Relaxed surfaces of GaCu2Sc3 (P-3m1)

Miller indices refer to the conventional cell with roughly a = 4.6 Å, c = 5.7 Å. A slab's termination, or an adsorbate's site, needn't be the most stable one. Unless it was free, the lattice is the bulk crystal's, which may come from another functional.

A (10-12) slab (10 Cu, 5 Ga and 15 Sc atoms), relaxed in r2SCAN:
30
Lattice="4.6212 0 0 0 9.8208 0 0 0 24.3406" pbc="T T F"
Sc 0 1.655 7.482
Sc 0 4.903 7.484
Ga 2.311 6.524 7.497
Sc 0 8.226 7.507
Cu 2.311 3.373 7.812
Cu 2.311 9.813 7.762
Cu 0 0.046 9.669
Cu 0 6.563 9.695
Sc 2.311 1.625 9.803
Ga 0 3.289 9.818
Sc 2.311 8.203 9.859
Sc 2.311 4.995 9.979
Cu 2.311 3.24 12.064
Sc 0 8.193 12.117
Ga 2.311 0.035 12.17
Sc 0 1.699 12.224
Sc 0 4.946 12.17
Cu 2.311 6.651 12.276
Sc 2.311 4.897 14.362
Sc 2.311 1.688 14.481
Ga 0 6.602 14.522
Sc 2.311 8.266 14.537
Cu 0 3.329 14.645
Cu 0 0.025 14.672
Cu 2.311 6.518 16.528
Cu 2.311 0.078 16.578
Sc 0 1.665 16.834
Ga 2.311 3.367 16.844
Sc 0 4.989 16.856
Sc 0 8.236 16.858

A (11-20) slab (10 Cu, 5 Ga and 15 Sc atoms), relaxed in r2SCAN:
30
Lattice="5.6904 0 0 0 8.0042 0 0 0 24.1425" pbc="T T F"
Ga 0 0 7.401
Sc 2.845 0 7.425
Sc 0.939 2.696 7.414
Sc 4.751 5.308 7.414
Cu 3.793 2.658 7.702
Cu 1.897 5.346 7.702
Cu 1.845 1.377 9.588
Cu 3.846 6.628 9.588
Sc 4.669 1.311 9.793
Ga 0 4.002 9.785
Sc 2.845 4.002 9.765
Sc 1.022 6.694 9.793
Ga 0 0 12.071
Sc 2.845 0 12.071
Sc 1.058 2.645 12.071
Cu 3.969 2.68 12.071
Cu 1.721 5.324 12.071
Sc 4.632 5.359 12.071
Sc 4.669 1.311 14.35
Sc 1.022 6.694 14.35
Ga 0 4.002 14.358
Sc 2.845 4.002 14.377
Cu 1.845 1.377 14.555
Cu 3.846 6.628 14.555
Cu 3.793 2.658 16.44
Cu 1.897 5.346 16.44
Ga 0 0 16.742
Sc 2.845 0 16.718
Sc 0.939 2.696 16.729
Sc 4.751 5.308 16.729

A (10-10) slab (8 Cu, 4 Ga and 12 Sc atoms), relaxed in r2SCAN:
24
Lattice="4.6212 0 0 0 5.6904 0 0 0 29.5744" pbc="T T F"
Sc 0 0.782 7.535
Cu 0 3.681 7.905
Ga 2.311 5.348 8.536
Sc 2.311 2.569 8.785
Cu 0 1.984 10.15
Sc 0 4.724 10.226
Cu 2.311 3.564 11.258
Sc 2.311 0.846 11.447
Sc 0 2.779 12.722
Ga 0 5.675 13.016
Cu 2.311 1.506 14.082
Sc 2.311 4.432 14.058
Sc 0 1.259 15.517
Cu 0 4.185 15.492
Ga 2.311 0.016 16.558
Sc 2.311 2.911 16.852
Sc 0 4.845 18.128
Cu 0 2.126 18.317
Sc 2.311 0.966 19.348
Cu 2.311 3.706 19.424
Sc 0 3.122 20.789
Ga 0 0.343 21.038
Cu 2.311 2.009 21.67
Sc 2.311 4.908 22.039

A (0001) slab (12 Cu, 6 Ga and 18 Sc atoms), relaxed in r2SCAN with the first 18 atoms held:
36
Lattice="4.6212 0 0 0 8.0042 0 0 0 31.9711" pbc="T T F"
Sc 0 0 12.091
Sc 2.311 4.002 12.091
Cu 2.311 1.334 13.14
Cu 0 5.336 13.14
Sc 0 2.668 13.907
Sc 2.311 6.67 13.907
Ga 0 0 14.936
Ga 2.311 4.002 14.936
Sc 2.311 1.334 15.965
Sc 0 5.336 15.965
Cu 0 2.668 16.732
Cu 2.311 6.67 16.732
Sc 0 0 17.781
Sc 2.311 4.002 17.781
Cu 2.311 1.334 18.831
Cu 0 5.336 18.831
Sc 0 2.668 19.598
Sc 2.311 6.67 19.598
Cu 2.311 1.306 7.908
Sc 0 2.775 8.272
Sc 2.311 6.598 8.387
Ga 0 0.071 8.966
Ga 2.311 3.944 9.177
Sc 0 5.403 10.262
Sc 2.311 1.277 10.356
Cu 0 2.703 11.02
Cu 2.311 6.636 11.184
Ga 0 0.024 20.605
Ga 2.311 3.975 20.677
Sc 2.311 1.279 21.619
Sc 0 5.39 21.581
Cu 0 2.729 22.385
Cu 2.311 6.559 22.761
Sc 0 0.074 23.446
Sc 2.311 3.899 23.51
Cu 0 5.394 24.012

A (10-13) slab (24 Cu, 12 Ga and 36 Sc atoms), relaxed in r2SCAN with the first 26 atoms held:
72
Lattice="4.6212 0 0 0 26.5731 0 0 0 25.1842" pbc="T T F"
Sc 2.311 7.272 10.878
Sc 0 20.559 10.878
Cu 0 8.927 11.255
Cu 2.311 22.214 11.255
Sc 2.311 10.461 11.377
Sc 0 23.748 11.377
Ga 0 12.107 11.735
Ga 2.311 25.394 11.735
Sc 0 0.467 12.093
Sc 2.311 13.753 12.093
Cu 2.311 2.001 12.215
Cu 0 15.287 12.215
Sc 0 3.656 12.592
Sc 2.311 16.942 12.592
Cu 2.311 5.311 12.969
Cu 0 18.597 12.969
Sc 0 6.845 13.091
Sc 2.311 20.131 13.091
Ga 2.311 8.491 13.449
Ga 0 21.777 13.449
Sc 0 10.137 13.807
Sc 2.311 23.423 13.807
Cu 2.311 11.671 13.929
Cu 0 24.957 13.929
Sc 2.311 0.039 14.306
Sc 0 13.326 14.306
Sc 0 1.092 7.604
Sc 0 4.345 7.914
Cu 2.311 2.798 8.031
Sc 2.311 17.805 8.056
Cu 0 16.38 8.233
Ga 0 19.365 8.247
Ga 2.311 5.967 8.29
Sc 2.311 21.04 8.649
Sc 0 7.67 8.654
Cu 2.311 9.214 9.077
Cu 0 22.546 9.075
Sc 2.311 24.264 9.091
Sc 0 10.839 9.159
Cu 0 25.843 9.611
Sc 2.311 0.813 9.738
Cu 2.311 12.512 9.725
Sc 0 14.068 9.698
Ga 2.311 15.637 9.831
Ga 0 2.469 10.017
Cu 0 5.585 10.391
Sc 2.311 4.084 10.454
Sc 0 17.36 10.483
Cu 2.311 18.989 10.508
Cu 0 1.609 14.676
Sc 2.311 3.237 14.701
Sc 0 16.514 14.731
Cu 2.311 15.013 14.793
Ga 2.311 18.129 15.167
Ga 0 4.961 15.353
Sc 0 19.785 15.446
Sc 2.311 6.53 15.486
Cu 0 8.086 15.459
Cu 2.311 21.328 15.573
Sc 2.311 9.758 16.026
Cu 0 11.384 16.107
Sc 0 22.907 16.094
Cu 2.311 24.625 16.109
Sc 2.311 12.928 16.53
Sc 0 26.131 16.535
Ga 2.311 1.233 16.937
Ga 0 14.631 16.894
Cu 2.311 4.218 16.951
Sc 0 2.793 17.128
Cu 0 17.8 17.153
Sc 2.311 16.253 17.271
Sc 2.311 19.505 17.58
